Relaxed structures from a DFT study of C on Si's site near the interface of SiO2 on 4H-SiC(1-100)

They can include metastable forms and reference structures, such as a clean host or a free molecule. Learned potentials proposed many of the starting structures, and made any amorphous part.

A periodic cell (C81H4O69Si111, charge +1, net moment 1 μB), relaxed in r2SCAN:
265
Lattice="12.3112 0 0 0 10.0772 0 -0.1149 0.7693 25.09" pbc="T T T"
C 4.605 7.197 0.146
Si 7.622 5.167 0.181
Si 4.527 5.283 0.171
C 7.759 7.073 0.199
C 1.49 7.189 0.232
H 3.034 10.039 0.173
Si 10.749 5.15 0.347
Si 1.478 5.299 0.311
C 10.741 7.042 0.365
Si 6.161 7.778 1.046
Si 6.094 2.698 1.136
Si 3.025 2.79 1.128
C 9.152 4.548 1.129
C 6.074 4.582 1.053
Si 3.054 7.771 1.121
Si 9.185 2.704 1.225
Si 12.295 2.659 1.159
C 12.299 4.545 1.178
C 3.032 4.684 1.188
Si 9.212 7.765 1.19
Si 12.281 7.769 1.175
C 3.042 9.639 1.197
C 12.235 9.647 1.191
C 6.166 9.662 1.158
C 9.192 9.661 1.176
Si 1.497 0.203 2.039
Si 4.592 0.211 2.018
C 1.525 2.097 2.039
C 4.55 2.109 2.009
Si 7.664 0.197 2.083
Si 10.723 0.195 2.091
C 7.633 2.094 2.069
C 10.742 2.09 2.076
Si 6.106 5.225 2.872
Si 9.178 5.221 2.913
Si 12.279 5.212 2.948
Si 3.04 5.26 2.948
C 3.046 7.149 2.917
C 6.143 7.125 2.852
C 9.206 7.118 2.946
C 12.282 7.112 2.941
Si 1.508 2.719 3.82
Si 4.567 2.719 3.797
Si 7.648 2.715 3.826
Si 10.739 2.715 3.835
C 4.58 4.609 3.807
C 7.641 4.603 3.803
C 10.724 4.603 3.822
Si 7.661 7.745 3.802
Si 10.746 7.744 3.83
Si 1.506 7.758 3.824
Si 4.595 7.762 3.774
C 1.497 9.646 3.824
C 4.591 9.65 3.804
C 7.666 9.633 3.845
C 1.504 4.609 3.851
C 10.735 9.633 3.854
Si 3.044 0.195 4.697
Si 6.121 0.196 4.701
Si 9.201 0.194 4.727
Si 12.278 0.198 4.72
C 3.039 2.091 4.707
C 6.108 2.088 4.693
C 9.197 2.091 4.723
C 12.276 2.097 4.723
Si 1.494 5.24 5.624
Si 4.578 5.235 5.58
Si 7.651 5.235 5.582
Si 10.729 5.238 5.598
C 1.496 7.134 5.622
C 4.582 7.132 5.566
C 7.662 7.128 5.587
C 10.741 7.128 5.61
Si 6.118 7.753 6.449
Si 3.035 2.716 6.474
Si 6.116 2.709 6.456
Si 9.201 2.721 6.493
Si 12.269 2.728 6.494
C 3.042 4.607 6.503
C 6.111 4.596 6.463
C 9.195 4.609 6.49
C 12.254 4.617 6.52
Si 3.047 7.753 6.483
Si 9.205 7.757 6.478
Si 12.263 7.76 6.513
C 3.041 9.642 6.485
C 6.126 9.639 6.479
C 9.213 9.645 6.504
C 12.276 9.648 6.503
C 4.58 2.084 7.334
C 1.488 2.096 7.373
C 7.657 2.08 7.354
C 10.741 2.12 7.419
Si 1.503 10.279 7.376
Si 4.585 10.267 7.353
Si 7.668 10.271 7.359
Si 10.75 10.295 7.386
Si 6.109 5.219 8.227
C 6.116 7.115 8.215
Si 3.039 5.232 8.287
Si 9.192 5.239 8.269
Si 12.239 5.248 8.306
C 3.043 7.128 8.281
C 9.205 7.135 8.265
C 12.242 7.141 8.33
Si 1.481 2.717 9.139
Si 4.583 2.707 9.084
Si 7.652 2.689 9.119
C 7.645 4.566 9.09
Si 4.61 7.733 9.14
Si 7.655 7.755 9.09
C 4.595 9.617 9.128
C 7.684 9.635 9.144
Si 10.74 2.743 9.215
C 1.472 4.606 9.168
C 4.596 4.597 9.174
Si 1.498 7.763 9.162
Si 10.692 7.803 9.203
C 1.5 9.648 9.166
C 10.77 9.67 9.166
C 10.697 4.658 9.268
C 3.044 2.059 9.931
C 6.099 2.058 9.965
Si 3.064 10.24 10.013
Si 6.128 10.256 9.992
Si 9.236 10.255 10.024
C -0.023 2.127 10.134
C 9.187 2.065 10.053
Si -0.014 10.304 10.088
Si 7.599 5.188 10.829
C 7.473 7.032 10.767
Si 1.459 5.249 10.933
C 1.485 7.144 10.947
C 4.648 7.111 10.938
Si 4.628 5.212 10.985
Si 10.644 5.336 11.098
C 10.553 7.32 11.117
Si 3.031 2.711 11.629
Si 6.054 2.649 11.717
Si 9.197 2.702 11.807
C 3.013 4.599 11.758
C 9.077 4.595 11.832
Si 3.099 7.71 11.79
Si 6.186 7.79 11.817
C 3.088 9.579 11.801
C 9.297 9.561 11.821
C 6.16 9.658 11.773
Si -0.026 2.788 11.949
C 6.179 4.512 11.865
Si -0.017 7.818 11.855
C 0.01 9.666 11.899
C 12.225 4.698 11.955
C 9.574 8.108 12.007
C 4.509 2.083 12.614
C 7.611 2.085 12.621
C 1.606 2.078 12.678
C 10.716 2.096 12.742
Si 1.601 10.253 12.707
Si 4.604 10.274 12.671
Si 7.683 10.291 12.652
Si 10.834 10.313 12.838
O 8.639 4.958 13.193
O 3.284 6.936 13.239
O 9.184 7.586 13.159
O 12.231 7.144 13.34
O 6.584 7.425 13.405
Si 7.108 4.409 13.534
Si 2.983 5.344 13.466
Si 0.072 5.541 13.645
H 10.632 2.478 13.77
O 7.313 2.79 13.882
O 2.123 2.536 13.979
H 4.659 9.796 14.069
Si 3.769 2.782 14.158
O 1.555 5.274 14.209
Si 7.841 8.054 14.229
O 1.765 9.736 14.23
O 7.754 9.67 14.159
O 3.991 4.412 14.338
O 10.843 9.77 14.378
O 11.372 5.133 14.829
O 6.55 5.071 14.851
O 4.238 2.097 15.517
O 2.901 7.765 15.722
Si 1.845 9.004 15.672
O 7.94 7.707 15.79
Si 11.285 9.393 15.917
O 0.326 8.497 15.955
O 11.082 3.103 16.444
Si 11.389 4.692 16.392
Si 6.142 5.142 16.408
O 5.171 6.439 16.524
O 11.63 0.637 16.743
O 10.091 8.656 16.68
O 2.345 10.105 16.758
Si 4.05 7.539 16.863
Si 4.234 2.84 16.962
O 5.523 3.787 17.03
O 3 3.87 17.114
O 0.517 4.944 17.119
O 4.683 9.034 17.149
O 7.533 5.217 17.162
O 10.21 5.453 17.162
Si 8.61 8.306 17.217
Si 11.754 2.039 17.467
O 0.981 2.442 17.744
Si 3.629 10.148 17.766
Si 1.578 3.946 17.857
O 7.818 9.583 17.886
O 4.209 1.572 17.973
Si 8.841 5.495 18.019
O 3.247 7.107 18.204
O 8.679 7.106 18.329
O 11.045 2.104 18.906
O 8.883 4.328 19.152
O 3.191 9.581 19.219
O 1.833 4.363 19.391
Si 8.022 10.16 19.445
Si 3.321 7.992 19.568
O 9.594 9.749 19.584
O 7.893 1.745 19.744
O 4.801 7.726 20.148
Si 8.554 3.206 20.312
O 11.675 8.12 20.342
O 7.004 9.27 20.398
Si 11.287 2.128 20.513
O 2.064 7.574 20.461
Si 10.663 9.347 20.728
Si 1.204 4.326 20.881
O 0.206 3.057 20.983
Si 6.106 8.039 21.047
O 11.539 10.686 21.023
O 9.906 2.746 21.081
O 0.372 5.712 21.085
Si 0.594 7.32 21.076
O 6.928 6.647 21.231
O 7.79 4.148 21.435
O 9.655 8.972 21.928
O 2.429 4.124 21.953
Si 7.8 5.622 22.157
O 9.234 6.417 22.345
O 5.498 8.354 22.508
O 0.609 7.901 22.571
Si 9.364 7.888 23.058
O 2.935 8.96 23.101
Si 2.739 4.502 23.495
Si 1.404 8.796 23.635
Si 4.475 8.93 23.597
O 7.31 5.456 23.71
O 0.77 10.311 23.682
O 4.961 10.496 23.735
O 4.089 5.415 23.755
O 7.643 0.905 23.856
O 10.493 0.877 23.885
O 1.454 5.42 23.906
O 7.988 8.242 23.896
H 10.694 5.494 24.03
O 10.641 8.13 24.036
Si 6.166 1.123 24.55
Si 11.983 1.045 24.559
Si 9.068 1.213 24.595
O 2.854 3.259 24.576
O 5.953 2.732 24.748
O -0.094 2.664 24.769
O 9.079 2.834 24.814

A periodic cell (C81H4O69Si111, charge +1, net moment 1 μB), relaxed in r2SCAN:
265
Lattice="12.3112 0 0 0 10.0772 0 -0.1149 0.7693 25.09" pbc="T T T"
C 4.621 7.193 0.145
Si 7.623 5.148 0.17
Si 4.53 5.277 0.168
C 7.785 7.058 0.174
C 1.495 7.188 0.234
H 3.043 10.037 0.172
Si 10.748 5.13 0.341
Si 1.485 5.296 0.311
C 10.742 7.027 0.346
Si 6.098 2.695 1.139
Si 3.031 2.789 1.126
C 9.155 4.544 1.129
C 6.079 4.58 1.052
Si 3.062 7.772 1.132
Si 6.162 7.784 1.068
Si 9.187 2.698 1.227
Si 12.299 2.656 1.158
C 12.303 4.546 1.176
C 3.039 4.684 1.189
Si 9.216 7.783 1.213
Si 12.291 7.778 1.185
C 3.05 9.639 1.196
C 12.239 9.649 1.189
C 6.176 9.661 1.158
C 9.199 9.662 1.175
Si 1.504 0.205 2.044
Si 4.595 0.212 2.026
C 1.531 2.098 2.036
C 4.556 2.109 2.01
Si 7.667 0.201 2.093
Si 10.731 0.199 2.098
C 7.636 2.093 2.071
C 10.747 2.091 2.074
Si 6.111 5.224 2.877
Si 9.181 5.219 2.916
C 3.057 7.149 2.923
C 6.152 7.125 2.856
C 9.209 7.118 2.943
C 12.285 7.112 2.939
Si 12.283 5.211 2.951
Si 3.047 5.26 2.953
Si 1.513 2.718 3.822
Si 4.572 2.72 3.805
Si 7.653 2.717 3.834
Si 10.743 2.715 3.839
C 1.511 4.609 3.848
C 4.588 4.612 3.813
C 7.646 4.606 3.805
C 10.728 4.604 3.82
Si 10.752 7.748 3.843
Si 1.514 7.76 3.833
Si 4.603 7.764 3.796
Si 7.661 7.75 3.82
C 1.502 9.646 3.822
C 7.671 9.636 3.847
C 4.598 9.651 3.806
C 10.739 9.634 3.853
Si 3.048 0.196 4.705
Si 6.124 0.2 4.713
Si 9.205 0.198 4.737
Si 12.282 0.198 4.728
C 3.044 2.092 4.706
C 6.114 2.093 4.698
C 9.201 2.094 4.722
C 12.281 2.095 4.718
Si 1.501 5.239 5.628
Si 4.588 5.239 5.596
Si 7.657 5.239 5.593
Si 10.734 5.239 5.604
C 1.506 7.133 5.619
C 4.599 7.136 5.585
C 7.667 7.132 5.591
C 10.745 7.13 5.61
Si 3.038 2.717 6.48
Si 6.122 2.72 6.47
Si 9.207 2.724 6.5
Si 12.272 2.723 6.495
C 3.049 4.608 6.504
C 6.121 4.607 6.479
C 9.201 4.611 6.49
C 12.262 4.612 6.512
Si 3.055 7.754 6.497
Si 6.137 7.759 6.489
Si 9.207 7.762 6.49
Si 12.271 7.756 6.52
C 3.044 9.642 6.484
C 6.13 9.646 6.482
C 9.212 9.65 6.502
C 12.279 9.644 6.5
C 4.585 2.09 7.335
C 1.493 2.092 7.368
C 7.663 2.102 7.364
C 10.746 2.108 7.409
Si 1.503 10.274 7.384
Si 4.586 10.272 7.361
Si 7.668 10.285 7.37
Si 10.75 10.285 7.397
Si 3.047 5.233 8.296
Si 6.125 5.238 8.256
Si 9.204 5.249 8.273
Si 12.249 5.239 8.305
C 3.056 7.128 8.285
C 6.155 7.13 8.268
C 9.209 7.14 8.255
C 12.254 7.131 8.315
Si 1.48 2.709 9.141
Si 4.585 2.716 9.089
Si 7.662 2.724 9.14
C 7.662 4.621 9.132
C 4.593 9.626 9.126
C 7.675 9.654 9.131
Si 10.745 2.73 9.207
C 1.48 4.597 9.164
C 4.606 4.603 9.179
C 10.709 4.63 9.245
Si 4.623 7.742 9.155
Si 1.5 7.753 9.173
Si 7.7 7.777 9.161
Si 10.698 7.771 9.207
C 1.497 9.64 9.163
C 10.758 9.654 9.164
C 3.047 2.058 9.926
C 6.104 2.079 9.963
C 9.19 2.07 10.042
Si 3.056 10.237 10.017
Si 6.126 10.273 9.996
Si 9.216 10.255 10.034
C -0.023 2.107 10.124
Si -0.029 10.279 10.092
Si 1.464 5.242 10.935
Si 7.683 5.286 10.887
C 1.48 7.133 10.949
C 4.689 7.119 10.94
Si 4.648 5.226 10.996
C 7.827 7.236 10.982
Si 10.668 5.31 11.067
C 10.537 7.242 11.058
Si 3.028 2.712 11.626
Si 6.065 2.682 11.711
Si 9.21 2.68 11.802
C 3.025 4.599 11.756
C 9.111 4.559 11.84
Si 3.105 7.704 11.787
Si 6.224 7.811 11.826
Si 12.211 7.778 11.835
C 9.151 7.884 11.771
C 9.214 9.516 11.778
C 3.074 9.577 11.797
C 6.13 9.678 11.763
Si -0.041 2.753 11.947
C 6.219 4.562 11.868
C 12.235 4.665 11.944
C -0.02 9.628 11.885
C 4.514 2.102 12.602
C 7.604 2.083 12.623
Si 7.67 10.277 12.639
C 10.702 2.024 12.72
C 1.603 2.056 12.667
Si 1.565 10.222 12.699
Si 4.591 10.283 12.663
Si 10.74 10.209 12.785
O 8.691 4.902 13.212
O 3.285 6.932 13.236
O 9.077 7.553 13.186
O 12.216 7.116 13.332
O 6.476 7.446 13.431
Si 7.137 4.416 13.541
Si 2.981 5.344 13.466
Si 0.065 5.521 13.632
H 10.621 2.387 13.756
O 7.314 2.784 13.874
O 2.117 2.518 13.967
Si 3.76 2.78 14.148
O 7.707 9.658 14.145
H 4.638 9.821 14.065
O 1.551 5.262 14.201
Si 7.819 8.025 14.198
O 1.749 9.714 14.223
O 3.987 4.408 14.342
O 10.824 9.751 14.359
O 11.372 5.091 14.815
O 6.588 5.062 14.87
O 4.216 2.083 15.506
O 2.865 7.74 15.729
Si 1.813 8.983 15.663
O 7.89 7.705 15.786
Si 11.253 9.377 15.887
O 0.296 8.48 15.951
Si 11.364 4.672 16.377
Si 6.124 5.131 16.411
O 11.053 3.085 16.452
O 5.136 6.414 16.513
O 11.606 0.615 16.734
O 10.065 8.651 16.671
O 2.318 10.084 16.753
Si 4.211 2.825 16.949
Si 4.025 7.52 16.855
O 5.502 3.767 17.014
O 2.978 3.857 17.11
O 0.485 4.928 17.125
O 10.173 5.441 17.126
O 4.658 9.015 17.144
O 7.48 5.212 17.225
Si 8.579 8.296 17.185
Si 11.736 2.015 17.455
O 0.963 2.423 17.738
Si 1.554 3.93 17.846
Si 3.605 10.134 17.75
O 7.803 9.578 17.883
O 4.185 1.558 17.962
Si 8.826 5.5 18.013
O 3.24 7.091 18.214
O 8.672 7.11 18.322
O 11.039 2.085 18.906
O 8.901 4.335 19.157
O 3.176 9.573 19.213
O 1.813 4.349 19.384
Si 8.017 10.156 19.427
Si 3.313 7.989 19.564
O 9.589 9.749 19.586
O 7.89 1.742 19.731
O 4.79 7.73 20.162
Si 8.556 3.199 20.294
O 11.674 8.114 20.347
O 7.006 9.27 20.401
Si 11.282 2.121 20.508
O 2.066 7.574 20.479
Si 10.664 9.346 20.715
Si 1.195 4.318 20.874
O 0.195 3.052 20.994
Si 6.106 8.041 21.038
O 11.537 10.68 21.029
O 9.898 2.735 21.081
O 0.371 5.708 21.095
Si 0.593 7.315 21.079
O 6.93 6.647 21.23
O 7.782 4.135 21.426
O 2.425 4.12 21.95
O 9.661 8.965 21.926
Si 7.792 5.606 22.139
O 9.231 6.4 22.343
O 5.521 8.353 22.516
O 0.597 7.897 22.582
Si 9.36 7.871 23.031
O 2.944 8.947 23.103
Si 2.74 4.5 23.487
Si 1.411 8.792 23.632
Si 4.487 8.927 23.592
O 7.309 5.448 23.7
O 0.779 10.308 23.685
O 4.964 10.496 23.737
O 4.091 5.415 23.752
O 7.648 0.898 23.857
O 10.5 0.872 23.886
O 1.459 5.422 23.907
O 8.003 8.243 23.908
H 10.695 5.487 24.02
O 10.61 8.137 24.053
Si 6.171 1.121 24.548
Si 11.991 1.046 24.556
Si 9.074 1.213 24.59
O 2.859 3.261 24.574
O 5.961 2.73 24.749
O -0.091 2.665 24.766
O 9.082 2.833 24.814

A periodic cell (C81H4O69Si111, charge +2), relaxed in r2SCAN:
265
Lattice="12.3112 0 0 0 10.0772 0 -0.1149 0.7693 25.09" pbc="T T T"
C 4.617 7.196 0.142
Si 7.622 5.152 0.167
Si 4.529 5.28 0.164
C 7.781 7.062 0.173
C 1.491 7.191 0.23
H 3.037 10.041 0.169
Si 10.747 5.135 0.336
Si 1.482 5.3 0.305
C 10.741 7.03 0.344
Si 6.096 2.697 1.133
Si 3.028 2.792 1.122
C 9.154 4.546 1.127
C 6.077 4.582 1.051
Si 3.058 7.774 1.123
Si 6.16 7.785 1.058
Si 9.186 2.7 1.223
Si 12.297 2.66 1.155
C 12.301 4.548 1.174
C 3.035 4.686 1.186
Si 9.215 7.783 1.204
Si 12.289 7.78 1.178
C 3.046 9.641 1.193
C 6.173 9.662 1.155
C 9.198 9.663 1.173
C 12.237 9.651 1.187
Si 1.501 0.208 2.038
Si 4.593 0.215 2.017
C 1.528 2.1 2.036
C 4.553 2.11 2.007
Si 7.666 0.201 2.085
Si 10.729 0.2 2.092
C 7.635 2.094 2.068
C 10.745 2.093 2.074
Si 6.109 5.225 2.87
Si 9.18 5.22 2.91
Si 12.28 5.213 2.945
Si 3.042 5.262 2.946
C 6.15 7.125 2.853
C 9.209 7.119 2.94
C 12.281 7.114 2.936
C 3.05 7.151 2.917
Si 1.51 2.721 3.819
Si 4.569 2.72 3.796
Si 7.651 2.716 3.827
Si 10.742 2.717 3.835
C 1.506 4.612 3.849
C 4.583 4.611 3.805
C 7.644 4.605 3.801
C 10.726 4.605 3.82
Si 7.662 7.75 3.807
Si 10.75 7.749 3.834
Si 1.509 7.762 3.825
Si 4.598 7.766 3.776
C 1.5 9.649 3.822
C 7.671 9.635 3.844
C 4.595 9.651 3.803
C 10.738 9.635 3.852
Si 3.046 0.198 4.698
Si 6.123 0.2 4.701
Si 9.205 0.198 4.729
Si 12.281 0.202 4.722
C 3.042 2.093 4.705
C 6.111 2.09 4.692
C 9.2 2.093 4.722
C 12.279 2.099 4.722
Si 1.496 5.241 5.624
Si 4.58 5.235 5.581
Si 7.654 5.235 5.583
Si 10.731 5.239 5.598
C 1.498 7.136 5.619
C 4.586 7.132 5.57
C 7.667 7.129 5.586
C 10.743 7.13 5.61
Si 6.126 7.758 6.445
Si 3.037 2.718 6.475
Si 6.118 2.71 6.458
Si 9.204 2.722 6.494
Si 12.271 2.73 6.495
C 3.044 4.609 6.502
C 6.114 4.597 6.462
C 9.198 4.61 6.489
C 12.256 4.619 6.519
Si 3.048 7.756 6.484
Si 9.209 7.76 6.477
Si 12.266 7.762 6.515
C 3.043 9.643 6.484
C 6.129 9.64 6.479
C 9.216 9.647 6.504
C 12.279 9.65 6.502
C 4.583 2.085 7.335
C 1.491 2.098 7.373
C 7.66 2.082 7.354
C 10.743 2.122 7.419
Si 1.505 10.281 7.378
Si 4.586 10.268 7.354
Si 7.67 10.274 7.359
Si 10.753 10.297 7.388
Si 6.109 5.215 8.229
C 6.115 7.111 8.217
Si 3.04 5.232 8.288
Si 9.196 5.238 8.268
Si 12.241 5.249 8.307
C 3.043 7.129 8.28
C 9.207 7.135 8.263
C 12.243 7.143 8.329
Si 1.482 2.718 9.141
Si 4.583 2.707 9.086
Si 7.654 2.686 9.122
C 7.649 4.565 9.086
Si 4.609 7.738 9.142
Si 7.665 7.766 9.087
C 4.596 9.619 9.128
C 7.684 9.639 9.145
Si 10.742 2.744 9.217
C 1.473 4.608 9.168
C 4.597 4.597 9.175
Si 1.499 7.765 9.165
Si 10.695 7.805 9.204
C 1.501 9.65 9.167
C 10.771 9.672 9.167
C 10.698 4.66 9.268
C 3.045 2.06 9.933
C 6.099 2.059 9.969
Si 3.063 10.242 10.016
Si 6.127 10.258 9.995
Si 9.238 10.257 10.027
C -0.022 2.129 10.134
C 9.188 2.067 10.054
Si -0.013 10.306 10.09
C 7.445 7.025 10.747
Si 7.583 5.189 10.824
Si 1.458 5.25 10.934
C 1.488 7.145 10.949
C 4.654 7.11 10.934
Si 4.626 5.21 10.987
Si 10.644 5.343 11.096
C 10.549 7.319 11.112
Si 3.031 2.712 11.633
Si 6.051 2.646 11.724
Si 9.192 2.7 11.808
C 3.012 4.601 11.76
C 9.074 4.604 11.845
Si 3.098 7.714 11.799
Si 6.187 7.799 11.827
C 3.088 9.581 11.803
C 9.292 9.56 11.821
C 6.158 9.661 11.777
Si -0.027 2.789 11.949
C 6.177 4.512 11.872
Si -0.018 7.821 11.859
C 0.007 9.668 11.9
C 12.223 4.699 11.954
C 9.563 8.105 12.004
C 4.507 2.084 12.62
C 7.609 2.085 12.627
C 1.605 2.079 12.68
C 10.713 2.101 12.742
Si 1.598 10.253 12.714
Si 4.6 10.276 12.679
Si 7.683 10.291 12.66
Si 10.83 10.315 12.843
O 8.64 4.959 13.192
O 3.293 6.937 13.24
O 9.185 7.583 13.161
O 12.224 7.144 13.339
O 6.593 7.418 13.401
Si 7.106 4.408 13.547
Si 2.984 5.346 13.471
Si 0.069 5.541 13.648
H 10.63 2.484 13.771
O 7.317 2.79 13.886
O 2.118 2.541 13.978
H 4.659 9.793 14.075
Si 3.765 2.783 14.166
O 1.554 5.28 14.206
Si 7.845 8.049 14.236
O 1.767 9.732 14.232
O 7.753 9.665 14.162
O 3.992 4.412 14.339
O 10.84 9.775 14.38
O 11.366 5.124 14.823
O 6.557 5.073 14.862
O 4.229 2.093 15.521
O 2.894 7.76 15.725
Si 1.841 9 15.677
O 7.938 7.697 15.793
O 0.321 8.493 15.95
Si 11.282 9.391 15.921
O 11.079 3.095 16.439
Si 11.382 4.685 16.388
Si 6.133 5.141 16.42
O 5.159 6.433 16.525
O 10.087 8.651 16.675
O 11.628 0.63 16.751
O 2.337 10.102 16.763
Si 4.041 7.535 16.87
Si 4.227 2.836 16.969
O 5.519 3.779 17.029
O 2.995 3.871 17.116
O 0.509 4.942 17.113
O 10.196 5.445 17.148
O 7.517 5.222 17.185
Si 8.61 8.299 17.22
O 4.673 9.03 17.158
Si 11.752 2.037 17.467
O 0.978 2.442 17.746
Si 3.62 10.145 17.773
Si 1.571 3.947 17.855
O 7.814 9.577 17.882
O 4.2 1.569 17.979
Si 8.839 5.492 18.022
O 3.237 7.104 18.212
O 8.687 7.104 18.336
O 11.04 2.106 18.906
O 8.889 4.325 19.154
O 3.18 9.578 19.226
O 1.82 4.371 19.388
Si 8.02 10.158 19.437
Si 3.313 7.99 19.573
O 9.592 9.747 19.58
O 7.89 1.74 19.737
O 4.792 7.726 20.158
Si 8.554 3.196 20.304
O 11.673 8.116 20.341
O 7.005 9.266 20.396
Si 11.285 2.128 20.512
O 2.063 7.572 20.48
Si 10.666 9.348 20.715
Si 1.197 4.325 20.879
O 0.201 3.056 20.989
Si 6.105 8.038 21.039
O 11.539 10.684 21.021
O 9.9 2.736 21.084
O 0.366 5.71 21.098
Si 0.589 7.316 21.079
O 6.93 6.646 21.227
O 7.782 4.136 21.429
O 2.428 4.123 21.948
O 9.659 8.969 21.923
Si 7.792 5.608 22.141
O 9.23 6.403 22.342
O 5.518 8.353 22.513
O 0.591 7.904 22.579
Si 9.358 7.875 23.03
O 2.941 8.949 23.098
Si 2.74 4.501 23.485
Si 1.409 8.797 23.626
Si 4.483 8.93 23.587
O 7.307 5.449 23.7
O 0.779 10.314 23.683
O 4.961 10.497 23.734
O 4.091 5.415 23.752
O 7.647 0.901 23.853
O 10.499 0.875 23.882
O 1.458 5.423 23.903
O 8 8.245 23.905
H 10.695 5.487 24.016
O 10.611 8.14 24.049
Si 6.169 1.124 24.542
Si 11.989 1.05 24.551
Si 9.073 1.215 24.584
O 2.856 3.262 24.573
O 5.959 2.732 24.746
O -0.093 2.668 24.765
O 9.081 2.835 24.811
